Relaxed structures from a DFT study of interstitial H in amorphous In-Sn-Zn oxide (In:Sn:Zn = 3:1:2)

They can include metastable forms and reference structures, such as a clean host or a free molecule. Learned potentials proposed many of the starting structures, and made any amorphous part.

A periodic cell (HIn30O85Sn10Zn20, charge +1), relaxed in HSE06:
146
Lattice="12.2497 0 0 0 12.2497 0 0 0 12.2497" pbc="T T T"
In 2.116 6.21 0.031
In 11.305 6.397 0.237
O 5.334 8.641 0.249
O 9.278 5.874 0.329
O 1.824 8.492 0.347
O 10.087 11.154 0.379
In 5.241 6.415 0.714
In 7.513 12.208 0.714
O 8.976 1.461 0.794
In 9.477 3.573 0.833
O 5.399 4.193 0.864
O 8.142 8.615 0.966
Sn 10.008 9.277 1.15
O 2.531 11.617 1.061
O 4.239 1.603 1.377
O 5.551 11.479 1.353
O 1.496 2.544 1.483
In 3.484 3.494 1.463
O 0.528 5.467 1.495
O 3.426 6.071 1.633
In 10.721 0.702 1.678
O 11.16 2.832 1.932
O 10.762 7.573 1.933
Zn 5.385 9.649 1.894
Zn 8.472 6.687 1.969
In 1.86 9.865 1.983
O 6.493 6.29 2.347
O 0.116 11.74 2.257
Zn 6.631 4.229 2.43
O 8.555 4.322 2.514
In 1.709 0.781 2.581
Sn 0.46 3.9 2.777
O 3.686 9.373 2.846
O 7.476 12.158 2.907
In 5.297 0.602 3.011
O 9.828 10.048 3.025
O 2.572 4.114 3.333
O 5.986 2.599 3.376
O 0.529 9.275 3.49
Zn 11.712 7.538 3.553
O 6.384 9.137 3.645
In 3.114 6.1 3.66
Zn 7.99 10.335 3.738
O 10.357 0.567 3.891
O 3.291 1.03 3.885
O 0.758 2.272 4.017
O 8.725 6.843 3.976
In 11.492 10.948 4.068
O 1.257 6.69 4.24
In 6.628 7.044 4.303
O 11.427 4.456 4.353
Zn 8.449 0.651 4.453
In 9.176 4.777 4.461
O 4.498 7.266 4.657
Sn 4.617 9.372 4.69
O 5.029 11.436 4.722
O 6.838 4.905 4.916
O 0.887 11.914 4.941
In 11.153 2.217 4.959
Zn 1.634 8.452 4.958
In 2.51 2.571 5.226
Zn 2.992 11.821 5.194
O 9.164 2.76 5.263
Sn 6.121 3.06 5.266
O 11.175 7.392 5.421
O 2.816 9.86 5.428
O 8.207 11.063 5.582
Zn 0.265 5.657 5.7
O 6.933 1.241 5.764
O 4.304 3.417 5.834
Zn 9.213 7.457 5.947
O 1.829 4.345 6.163
O 7.216 7.613 6.368
O 11.403 10.646 6.436
O 9.092 5.507 6.479
In 6.249 11.532 6.483
O 2.462 0.847 6.654
O 5.052 9.573 6.726
O 12.133 1.949 6.816
O 1.543 7.955 6.913
In 11.784 8.642 6.938
Sn 0.637 12.125 6.906
Zn 3.584 4.813 7.102
In 7.022 5.606 7.078
In 8.431 2.114 7.189
O 6.763 3.457 7.181
O 9.834 0.62 7.418
Zn 3.098 9.314 7.398
In 9.354 10.814 7.457
O 5.019 5.907 7.715
O 9.758 8.621 7.65
O 12.112 5.529 7.774
Zn 6.493 8.771 7.836
Zn 1.037 3.875 7.853
Zn 10.185 5.133 7.941
O 2.021 10.934 8.031
O 5.19 0.282 8.16
O 7.311 10.65 8.169
O 3.524 2.488 8.426
O 9.769 3.246 8.508
Sn 11.145 1.761 8.629
In 5.596 2.46 8.587
In 3.164 0.381 8.716
O 0.064 0.161 8.848
O 2.475 5.078 8.832
In 1.418 6.876 8.842
O 7.399 1.477 9.035
O 12.148 8.435 9.017
O 7.367 5.474 9.126
O 2.664 8.588 9.312
O 0.3 3.079 9.544
Zn 1.167 9.926 9.487
O 10.113 10.446 9.574
In 5.382 6.043 9.748
O 10.19 6.123 9.73
O 5.855 8.39 9.704
Sn 10.274 8.418 9.728
In 6.461 11.79 9.78
Zn 11.739 4.872 10.014
In 3.063 3.473 10.12
O 10.116 1.097 10.244
O 5.168 3.827 10.192
Zn 8.642 2.317 10.258
O 8.471 7.906 10.287
O 4.428 11.007 10.528
O 2.792 1.082 10.739
Sn 8.431 5.775 10.748
In 4.076 8.915 10.758
O 0.595 6.319 10.876
Sn 11.011 11.677 10.862
O 0.491 10.663 11.082
O 3.911 6.679 11.168
O 8.097 3.76 11.384
Sn 7.095 8.715 11.442
O 7.378 10.722 11.361
O 6.233 1.064 11.507
O 6.712 6.531 11.519
Zn 6.182 3.057 11.73
O 11.107 4.157 11.749
O 10.855 8.415 11.708
Zn 1.513 12.171 11.721
O 2.314 4.054 11.885
O 12.058 0.868 12.039
In 0.414 2.852 11.952
H 1.11 8.817 12.024
In 4.308 0.163 12.14

A periodic cell (HIn30O85Sn10Zn20, charge +1), relaxed in r2SCAN:
146
Lattice="12.2497 0 0 0 12.2497 0 0 0 12.2497" pbc="T T T"
In 4.3 0.148 0.003
In 2.117 6.275 0.009
In 11.304 6.433 0.169
O 2.271 8.456 0.161
O 9.259 5.9 0.306
O 5.351 8.599 0.291
O 9.992 11.203 0.349
O 8.924 1.516 0.647
In 5.248 6.389 0.689
In 7.532 12.15 0.726
In 9.444 3.658 0.798
O 5.434 4.187 0.808
O 8.126 8.62 0.948
Sn 9.999 9.308 1.113
O 2.54 11.6 1.198
O 4.368 1.663 1.386
In 3.482 3.52 1.409
O 5.574 11.433 1.403
O 1.51 2.536 1.519
O 0.524 5.491 1.465
O 3.445 5.943 1.611
In 10.64 0.779 1.668
In 1.994 9.658 1.81
O 11.135 2.892 1.888
Zn 8.444 6.74 1.933
O 10.787 7.606 1.882
Zn 5.454 9.585 1.93
O 0.006 11.834 2.221
O 6.482 6.287 2.349
Zn 6.614 4.22 2.4
O 8.529 4.313 2.521
In 1.638 0.752 2.677
Sn 0.438 3.935 2.767
O 3.749 9.246 2.878
O 7.527 12.211 2.92
In 5.346 0.631 3.031
O 9.839 10.067 3.014
O 2.607 4.14 3.341
O 5.946 2.659 3.425
O 0.59 9.337 3.381
Zn 11.73 7.612 3.494
In 3.146 6.167 3.627
O 6.432 9.159 3.675
Zn 8.027 10.356 3.741
O 10.351 0.619 3.927
O 3.322 1.074 3.854
O 8.741 6.886 3.934
O 0.729 2.32 4.033
In 11.519 10.988 4.038
O 1.267 6.764 4.157
In 6.645 7.06 4.305
O 11.427 4.51 4.359
In 9.186 4.818 4.444
Zn 8.467 0.68 4.526
O 4.522 7.251 4.731
Sn 4.639 9.366 4.725
O 5.051 11.45 4.727
O 6.824 4.945 4.947
Zn 1.655 8.53 4.888
O 0.943 11.973 4.947
In 11.137 2.264 5.032
In 2.591 2.74 5.039
Zn 3.053 11.858 5.151
O 9.131 2.811 5.288
Sn 6.156 3.08 5.318
O 11.193 7.464 5.355
O 2.825 9.918 5.446
Zn 0.289 5.759 5.639
O 8.238 11.083 5.574
O 6.94 1.24 5.821
Zn 9.227 7.534 5.907
O 4.346 3.27 6.085
O 1.908 4.482 6.061
O 9.114 5.587 6.447
O 7.235 7.676 6.369
O 11.451 10.697 6.413
O 2.479 1.016 6.51
In 6.272 11.508 6.503
O 1.581 7.945 6.846
O 5.057 9.577 6.756
O 12.225 2.088 6.864
In 11.834 8.678 6.905
Sn 0.672 12.175 6.937
Zn 3.587 4.972 7.006
In 7.043 5.655 7.065
O 6.773 3.486 7.234
O 9.907 0.688 7.342
H 2.915 1.514 7.294
In 8.453 2.179 7.28
Zn 3.105 9.3 7.407
In 9.397 10.859 7.433
O 9.79 8.652 7.586
Zn 1.011 3.866 7.702
O 12.156 5.56 7.688
O 5.016 6.01 7.651
Zn 10.239 5.195 7.873
Zn 6.47 8.75 7.896
O 2.031 10.969 8.054
O 5.164 0.169 8.202
O 7.36 10.624 8.169
O 9.858 3.346 8.436
O 3.366 2.086 8.526
In 5.487 2.362 8.472
Sn 11.159 1.839 8.656
O 2.494 4.994 8.738
In 1.434 6.84 8.802
O 0.067 0.219 8.859
O 7.379 1.47 9.049
O 12.155 8.429 8.988
O 7.32 5.457 9.102
In 3.247 0.016 9.202
O 2.67 8.571 9.265
O 10.116 10.468 9.529
O 0.37 3.118 9.556
Zn 1.169 9.827 9.603
In 5.335 5.994 9.706
O 10.198 6.142 9.684
O 5.75 8.433 9.736
Sn 10.251 8.424 9.67
In 6.531 11.781 9.77
Zn 11.732 4.863 9.975
In 2.913 3.369 10.062
O 5.051 3.719 10.077
O 10.051 1.089 10.186
O 8.422 7.908 10.18
Zn 8.467 2.053 10.582
O 4.306 10.991 10.601
Sn 8.425 5.754 10.697
O 0.598 6.302 10.811
Sn 10.999 11.704 10.835
In 3.896 8.823 10.943
O 2.733 1.089 10.994
O 3.93 6.567 11.133
O 0.488 10.735 11.087
O 8.041 3.761 11.361
Sn 7.051 8.68 11.394
O 7.357 10.695 11.354
O 6.266 1.031 11.497
O 6.717 6.517 11.486
Zn 6.099 3.041 11.653
O 11.08 4.194 11.709
O 10.8 8.44 11.652
O 2.288 4.07 11.861
O 11.979 0.922 12.034
In 0.404 2.897 11.993
Zn 1.42 12.178 11.959

A periodic cell (HIn30O85Sn10Zn20, charge +1), relaxed in HSE06:
146
Lattice="12.2497 0 0 0 12.2497 0 0 0 12.2497" pbc="T T T"
In 4.287 0.143 0
In 2.126 6.268 0.004
In 11.314 6.439 0.193
O 2.283 8.434 0.188
O 9.286 5.896 0.306
O 5.353 8.597 0.294
O 10.009 11.188 0.368
In 5.256 6.374 0.684
In 7.514 12.209 0.727
O 8.93 1.506 0.801
In 9.458 3.62 0.806
O 5.442 4.152 0.79
O 8.125 8.621 0.942
Sn 9.988 9.302 1.122
O 2.518 11.574 1.173
O 4.254 1.625 1.429
In 3.481 3.524 1.386
O 5.568 11.458 1.4
O 1.484 2.573 1.48
O 0.536 5.508 1.471
O 3.457 5.922 1.598
In 10.664 0.786 1.706
In 2.014 9.647 1.82
Zn 8.438 6.702 1.936
O 10.794 7.621 1.887
Zn 5.458 9.604 1.928
O 11.103 2.893 1.967
O 6.468 6.274 2.349
O 0.038 11.887 2.261
Zn 6.616 4.204 2.393
O 8.532 4.347 2.499
In 1.702 0.791 2.595
Sn 0.43 3.933 2.738
O 3.761 9.297 2.89
O 7.492 12.184 2.928
In 5.323 0.617 3.041
O 9.858 10.067 3.017
O 2.605 4.135 3.322
O 5.947 2.637 3.418
O 0.608 9.348 3.381
Zn 11.738 7.629 3.502
In 3.134 6.154 3.604
O 6.428 9.146 3.689
Zn 8.033 10.345 3.747
O 3.305 1.055 3.874
O 8.723 6.862 3.945
O 10.359 0.596 3.961
O 0.746 2.319 4
In 11.546 10.997 4.032
O 1.282 6.772 4.162
O 11.438 4.511 4.341
In 6.633 7.044 4.304
In 9.192 4.81 4.432
Zn 8.461 0.653 4.493
O 4.51 7.253 4.691
Sn 4.648 9.367 4.728
O 5.045 11.448 4.748
O 6.811 4.93 4.945
Zn 1.658 8.528 4.905
In 11.161 2.265 4.983
In 2.571 2.74 5.026
O 0.94 11.947 4.995
Zn 3.032 11.848 5.162
O 9.162 2.811 5.264
Sn 6.13 3.08 5.301
O 11.187 7.462 5.364
O 2.845 9.896 5.464
Zn 0.282 5.75 5.633
O 8.225 11.08 5.588
O 6.928 1.247 5.801
Zn 9.218 7.497 5.92
O 4.33 3.274 6.05
O 1.895 4.468 6.062
O 7.228 7.641 6.376
O 11.448 10.677 6.44
O 2.453 1.037 6.526
O 9.106 5.544 6.451
In 6.273 11.504 6.51
O 12.173 2.107 6.848
O 5.075 9.574 6.751
O 1.546 7.947 6.865
In 11.806 8.664 6.918
Sn 0.682 12.146 6.95
Zn 3.574 4.956 7.015
In 7.037 5.632 7.068
In 8.446 2.15 7.184
O 6.771 3.471 7.208
H 2.902 1.517 7.296
O 9.88 0.674 7.368
Zn 3.102 9.29 7.42
In 9.401 10.848 7.43
O 9.778 8.65 7.615
Zn 0.98 3.865 7.699
O 12.12 5.543 7.704
O 5.021 5.973 7.668
Zn 10.199 5.174 7.911
Zn 6.482 8.761 7.899
O 2.061 10.979 8.066
O 5.202 0.167 8.246
O 7.373 10.648 8.176
O 3.404 2.086 8.538
In 5.502 2.366 8.463
O 9.771 3.288 8.516
Sn 11.159 1.806 8.627
O 2.462 4.993 8.734
O 0.08 0.219 8.823
In 1.404 6.838 8.806
O 7.394 1.51 9.01
O 12.134 8.423 8.996
O 7.346 5.487 9.111
In 3.282 0.015 9.217
O 2.656 8.545 9.277
O 0.32 3.106 9.543
O 10.105 10.486 9.549
Zn 1.163 9.828 9.587
In 5.366 6.031 9.707
O 10.186 6.136 9.703
O 5.758 8.427 9.748
Sn 10.25 8.452 9.694
In 6.634 11.857 9.775
In 2.977 3.405 10.042
Zn 11.725 4.865 10.011
O 5.092 3.734 10.053
O 10.079 1.114 10.2
Zn 8.658 2.406 10.194
O 8.431 7.934 10.217
O 4.204 10.958 10.643
Sn 8.43 5.805 10.72
O 0.596 6.302 10.829
Sn 10.965 11.713 10.874
O 2.724 1.091 10.985
In 3.884 8.816 10.953
O 3.947 6.558 11.135
O 0.447 10.74 11.053
O 8.079 3.792 11.349
Sn 7.041 8.708 11.405
O 7.342 10.722 11.367
O 6.203 1.024 11.494
O 6.723 6.533 11.497
Zn 6.157 3.034 11.617
O 11.108 4.155 11.748
O 10.793 8.437 11.666
O 2.305 4.062 11.826
In 0.442 2.857 11.911
Zn 1.42 12.145 11.912
O 11.983 0.911 12.049

A periodic cell (HIn30O85Sn10Zn20, charge +1), relaxed in r2SCAN:
146
Lattice="12.2497 0 0 0 12.2497 0 0 0 12.2497" pbc="T T T"
In 4.199 0.12 0.007
In 2.112 6.255 0.087
O 2.325 8.389 0.148
In 11.336 6.373 0.275
O 5.339 8.568 0.301
O 9.94 11.216 0.346
O 9.308 5.76 0.395
In 9.588 3.538 0.75
In 5.233 6.329 0.657
In 7.487 12.174 0.671
O 5.405 4.066 0.793
O 8.894 1.501 1.017
O 8.139 8.65 0.96
Sn 10.028 9.324 1.117
O 2.618 11.411 1.196
O 5.568 11.406 1.44
O 1.415 2.541 1.453
In 3.456 3.497 1.481
In 10.785 0.71 1.634
O 3.993 1.486 1.588
O 0.55 5.569 1.628
O 3.472 5.883 1.661
Zn 8.5 6.85 1.915
O 10.693 7.57 1.942
In 2.079 9.515 1.859
Zn 5.529 9.541 2.015
O 11.004 2.798 2.245
O 0.232 11.86 2.175
O 6.555 6.238 2.259
Zn 6.582 4.253 2.375
In 1.912 0.807 2.594
O 8.469 3.877 2.557
Sn 0.442 3.848 2.765
O 7.473 0.209 2.894
O 3.785 9.071 2.898
O 9.974 10.079 2.997
In 5.282 0.509 3.133
Zn 8.265 1.967 3.162
O 0.638 9.182 3.349
O 6.03 2.565 3.377
O 2.578 4.034 3.41
Zn 11.744 7.48 3.505
In 3.085 6.051 3.685
O 10.307 0.378 3.825
O 6.358 9.032 3.768
Zn 8.701 11.332 3.846
O 8.721 6.739 3.893
In 11.714 10.901 3.924
O 0.762 2.211 4.04
O 3.346 1.041 4.102
O 1.226 6.654 4.289
In 6.61 6.991 4.254
O 11.428 4.451 4.394
In 9.232 4.752 4.395
O 4.971 11.318 4.748
In 11.07 2.085 4.821
O 4.471 7.092 4.806
Sn 4.6 9.232 4.771
O 6.727 4.891 4.858
O 9.031 2.679 5.03
Zn 1.625 8.416 4.972
O 0.943 11.836 5.001
Sn 6.001 3.053 5.286
Zn 2.971 11.783 5.326
In 2.419 2.52 5.372
O 11.131 7.469 5.36
H 7.773 9.785 5.383
O 2.795 9.811 5.479
O 8.111 10.674 5.601
Zn 0.217 5.626 5.725
O 6.639 1.176 5.853
Zn 9.224 7.441 5.897
O 4.274 3.236 6.2
O 1.843 4.372 6.193
O 7.261 7.653 6.339
O 9.129 5.482 6.407
O 11.341 10.651 6.502
In 6.008 11.537 6.586
O 11.989 1.821 6.731
O 2.371 0.844 6.821
O 4.986 9.519 6.819
O 1.509 7.952 6.93
In 11.76 8.649 6.938
In 8.294 1.964 7
Zn 3.565 5.042 6.972
In 7.068 5.591 7.002
Sn 0.563 12.073 6.972
O 6.794 3.471 7.137
O 9.695 0.536 7.38
Zn 3.032 9.329 7.488
O 5.067 5.976 7.635
In 9.3 10.741 7.558
O 12.084 5.542 7.73
O 9.729 8.566 7.68
Zn 1.111 3.918 7.936
Zn 10.178 5.118 7.932
Zn 6.47 8.751 7.858
O 4.926 0.254 8.228
O 7.205 10.674 8.165
O 1.904 10.91 8.166
O 9.614 3.224 8.346
In 5.365 2.437 8.358
Sn 11.005 1.77 8.547
O 2.49 5.216 8.708
O 12.154 0.172 8.932
O 7.201 1.442 8.939
O 3.329 2.494 8.882
In 1.33 6.915 8.87
In 2.927 0.405 9.025
O 7.5 5.623 9.033
O 12.114 8.465 9.04
O 0.186 3.071 9.441
O 2.656 8.567 9.355
In 5.544 6.222 9.646
O 9.977 10.428 9.608
Zn 1.157 9.867 9.678
O 10.229 6.058 9.777
O 5.767 8.436 9.754
Sn 10.256 8.404 9.751
In 6.309 11.838 9.792
Zn 8.476 2.41 9.983
O 5.454 3.908 10.001
Zn 11.7 4.783 10.135
O 9.943 1.166 10.2
In 3.41 4.112 10.182
O 8.449 7.898 10.3
O 4.29 11.048 10.594
Sn 8.457 5.757 10.757
Sn 10.919 11.754 10.773
O 0.596 6.255 10.883
In 3.901 8.936 10.964
O 2.391 0.941 11.081
O 3.957 6.309 11.088
O 0.277 10.596 11.155
O 8.162 3.74 11.315
O 7.289 10.735 11.322
Sn 7.056 8.728 11.44
O 6.753 6.515 11.518
O 6.122 1.056 11.58
In 0.781 2.585 11.626
Zn 6.23 3.034 11.604
O 10.81 8.354 11.723
O 11.35 3.991 11.889
O 2.364 4.057 11.896
O 11.907 0.861 12.02
Zn 1.262 11.883 12.143

A periodic cell (HIn30O85Sn10Zn20, charge +1), relaxed in HSE06:
146
Lattice="12.2497 0 0 0 12.2497 0 0 0 12.2497" pbc="T T T"
In 2.118 6.258 0.075
O 2.357 8.381 0.152
In 11.334 6.381 0.282
O 5.359 8.549 0.309
O 10.004 11.202 0.341
O 9.317 5.756 0.402
In 5.241 6.316 0.668
In 7.474 12.189 0.684
In 9.582 3.539 0.76
O 5.396 4.063 0.843
O 8.911 1.485 0.994
O 8.154 8.649 0.961
Sn 10.032 9.322 1.107
O 2.601 11.421 1.14
O 1.408 2.56 1.428
In 3.437 3.504 1.458
O 5.565 11.425 1.457
In 10.803 0.72 1.604
O 3.975 1.493 1.57
O 0.543 5.553 1.604
O 3.466 5.899 1.65
In 2.103 9.533 1.833
Zn 8.495 6.852 1.925
O 10.698 7.582 1.937
Zn 5.537 9.549 2.014
O 11.01 2.8 2.211
O 0.246 11.904 2.176
O 6.548 6.231 2.276
Zn 6.58 4.246 2.425
In 1.931 0.824 2.522
O 8.471 3.852 2.571
Sn 0.429 3.847 2.749
O 7.481 0.196 2.886
O 3.793 9.155 2.9
O 9.998 10.086 2.977
In 5.272 0.504 3.137
Zn 8.277 1.947 3.181
O 0.662 9.201 3.315
O 6.046 2.526 3.408
O 2.54 4.05 3.367
Zn 11.739 7.517 3.509
In 3.063 6.047 3.667
O 10.31 0.389 3.798
O 6.354 9.015 3.782
O 8.704 6.71 3.903
In 11.731 10.919 3.86
Zn 8.714 11.324 3.85
O 0.749 2.212 4.016
O 3.308 1.01 4.069
O 1.225 6.672 4.287
In 6.596 6.976 4.267
O 11.416 4.447 4.368
In 9.224 4.735 4.406
In 11.075 2.071 4.812
O 4.45 7.107 4.759
Sn 4.608 9.25 4.766
O 4.979 11.337 4.767
O 6.727 4.864 4.872
Zn 1.618 8.434 4.973
O 0.896 11.785 5.038
O 9.047 2.67 5.053
In 2.398 2.519 5.332
Sn 5.996 3.035 5.304
Zn 2.929 11.775 5.303
O 11.115 7.498 5.359
H 7.766 9.798 5.389
O 2.811 9.808 5.476
O 8.127 10.671 5.611
Zn 0.214 5.62 5.707
O 6.641 1.181 5.897
Zn 9.208 7.421 5.899
O 4.231 3.3 6.049
O 1.804 4.345 6.186
O 7.24 7.615 6.346
O 9.108 5.464 6.413
O 11.321 10.647 6.604
In 5.996 11.547 6.607
O 11.946 1.783 6.723
O 2.332 0.863 6.795
O 4.993 9.526 6.808
O 1.478 7.988 6.936
In 8.296 1.968 7.017
Zn 3.562 4.982 6.985
In 7.055 5.572 7.02
In 11.726 8.645 6.953
Sn 0.534 12.06 6.985
O 6.76 3.452 7.161
O 9.666 0.533 7.427
Zn 3.027 9.342 7.483
In 9.295 10.741 7.585
O 12.062 5.563 7.722
O 5.065 5.925 7.674
O 9.708 8.559 7.709
Zn 1.073 3.948 7.927
Zn 10.16 5.117 7.941
Zn 6.464 8.75 7.853
O 7.195 10.677 8.169
O 1.921 10.944 8.158
O 4.934 0.26 8.267
O 9.616 3.209 8.355
Sn 11 1.761 8.549
In 5.438 2.429 8.466
O 2.46 5.231 8.703
O 3.389 2.557 8.806
O 12.165 0.188 8.933
In 2.914 0.488 8.939
In 1.324 6.933 8.862
O 7.225 1.42 8.985
O 12.098 8.453 9.047
O 7.502 5.615 9.052
O 0.173 3.076 9.433
O 2.663 8.568 9.356
Zn 1.159 9.869 9.638
O 9.98 10.425 9.625
In 5.562 6.22 9.666
O 10.214 6.052 9.787
O 5.786 8.418 9.767
Sn 10.249 8.408 9.763
In 6.309 11.8 9.818
Zn 8.511 2.39 10.02
O 5.448 3.903 10.063
Zn 11.698 4.799 10.14
O 9.98 1.157 10.214
In 3.406 4.133 10.154
O 8.459 7.891 10.336
O 4.377 10.99 10.656
Sn 8.458 5.753 10.773
Sn 10.938 11.743 10.775
O 0.597 6.264 10.893
O 2.46 0.947 10.999
In 3.917 8.919 10.966
O 3.97 6.297 11.091
O 0.294 10.6 11.122
O 8.167 3.74 11.331
O 7.313 10.729 11.354
O 6.76 6.502 11.534
Sn 7.062 8.725 11.455
O 6.129 1.056 11.599
In 0.749 2.619 11.623
Zn 6.236 3.042 11.658
O 10.813 8.352 11.724
O 2.366 4.049 11.863
O 11.33 3.987 11.88
O 11.949 0.862 11.998
Zn 1.319 11.909 12.024
In 4.218 0.115 12.247

A periodic cell (HIn30O85Sn10Zn20, charge +1), relaxed in r2SCAN:
146
Lattice="12.2497 0 0 0 12.2497 0 0 0 12.2497" pbc="T T T"
In 2.135 6.28 0.075
O 9.396 5.816 0.241
O 2.327 8.437 0.167
O 5.325 8.548 0.238
In 11.384 6.438 0.265
O 9.883 11.168 0.388
In 5.243 6.308 0.618
In 7.467 12.18 0.69
O 8.888 1.496 0.818
In 9.578 3.54 0.788
O 5.443 4.108 0.76
O 8.113 8.551 0.941
Sn 9.971 9.277 1.155
O 5.502 11.411 1.348
O 2.519 11.532 1.274
O 4.251 1.584 1.428
O 1.452 2.475 1.507
In 3.494 3.472 1.511
O 0.582 5.596 1.628
O 3.482 5.924 1.644
In 10.612 0.718 1.73
Zn 8.345 6.574 1.716
O 10.782 7.589 1.949
In 2.016 9.59 1.86
Zn 5.413 9.569 1.889
O 12.23 11.754 2.238
O 10.986 2.809 2.293
Zn 6.655 4.158 2.324
O 6.456 6.247 2.305
O 8.563 4.416 2.425
Sn 0.449 3.86 2.718
In 1.611 0.702 2.765
O 3.766 9.156 2.887
O 7.435 12.159 2.916
In 5.285 0.573 3.025
O 9.765 9.969 3.064
O 5.907 2.66 3.36
O 2.614 4.084 3.406
O 0.622 9.247 3.39
Zn 11.864 7.479 3.491
In 3.113 6.11 3.65
O 8.734 6.888 3.733
O 6.403 9.113 3.653
H 9.389 7.605 3.764
Zn 7.956 10.349 3.764
O 3.318 1.045 3.943
O 10.292 0.467 3.96
O 0.776 2.304 4.073
In 11.489 10.866 4.056
In 6.583 7.042 4.245
O 1.266 6.708 4.331
O 11.474 4.559 4.357
In 9.268 4.762 4.383
Zn 8.41 0.611 4.493
Sn 4.623 9.34 4.736
O 5.031 11.404 4.727
O 4.495 7.202 4.755
In 11.108 2.194 4.867
O 6.901 4.963 4.852
O 0.926 11.902 4.878
Zn 1.645 8.518 4.962
O 9.117 2.779 5.201
Sn 6.154 3.101 5.241
O 10.954 7.795 5.225
In 2.56 2.574 5.266
Zn 3.044 11.851 5.282
O 2.828 9.9 5.461
O 8.142 11.052 5.611
O 6.891 1.244 5.743
Zn 0.378 5.546 5.695
Zn 9.215 7.572 6.134
O 4.403 3.228 6.154
O 1.957 4.361 6.188
O 7.251 7.673 6.29
O 9.199 5.586 6.371
O 11.39 10.719 6.422
In 6.178 11.557 6.529
O 2.456 0.888 6.717
O 12.093 1.96 6.747
O 5.034 9.558 6.767
O 1.519 8.014 6.895
In 11.781 8.704 6.897
Sn 0.633 12.168 6.882
Zn 3.629 5.023 6.987
In 7.107 5.629 6.982
O 6.825 3.52 7.137
In 8.4 2.124 7.164
O 9.801 0.641 7.387
Zn 3.08 9.365 7.459
In 9.304 10.855 7.469
O 12.167 5.579 7.623
O 5.098 6.01 7.596
O 9.753 8.681 7.694
Zn 6.479 8.796 7.848
Zn 1.17 3.897 7.921
Zn 10.28 5.141 7.877
O 1.967 10.944 8.081
O 5.01 0.3 8.156
O 7.244 10.675 8.201
In 5.391 2.468 8.343
O 9.739 3.299 8.442
Sn 11.12 1.804 8.573
O 2.52 5.233 8.711
O 0.072 0.237 8.848
O 3.336 2.501 8.836
In 1.337 6.931 8.838
In 2.967 0.409 8.979
O 7.266 1.501 8.951
O 7.489 5.643 8.997
O 12.125 8.495 9.006
O 2.652 8.595 9.317
O 0.26 3.127 9.483
In 5.532 6.213 9.628
Zn 1.154 9.946 9.584
O 10.018 10.511 9.576
O 10.277 6.07 9.699
O 5.765 8.426 9.721
Sn 10.277 8.496 9.754
In 6.334 11.856 9.778
O 5.429 3.925 9.985
Zn 8.537 2.334 10.137
O 10.042 1.167 10.191
In 3.376 4.078 10.195
Zn 11.683 4.775 10.195
O 8.472 7.917 10.237
O 4.251 11.082 10.533
Sn 8.5 5.762 10.672
O 0.611 6.275 10.877
In 3.888 8.951 10.929
Sn 10.887 11.745 10.883
O 2.391 0.972 11.049
O 3.954 6.324 11.069
O 0.302 10.634 11.104
O 8.161 3.771 11.319
O 7.277 10.719 11.322
Sn 7.067 8.712 11.402
O 6.149 1.048 11.497
O 6.794 6.511 11.498
Zn 6.225 3.027 11.59
In 0.78 2.566 11.683
O 10.813 8.414 11.723
O 11.371 3.96 11.936
O 2.372 4.055 11.937
O 11.892 0.843 12.113
Zn 1.269 11.921 12.108
In 4.165 0.162 12.204
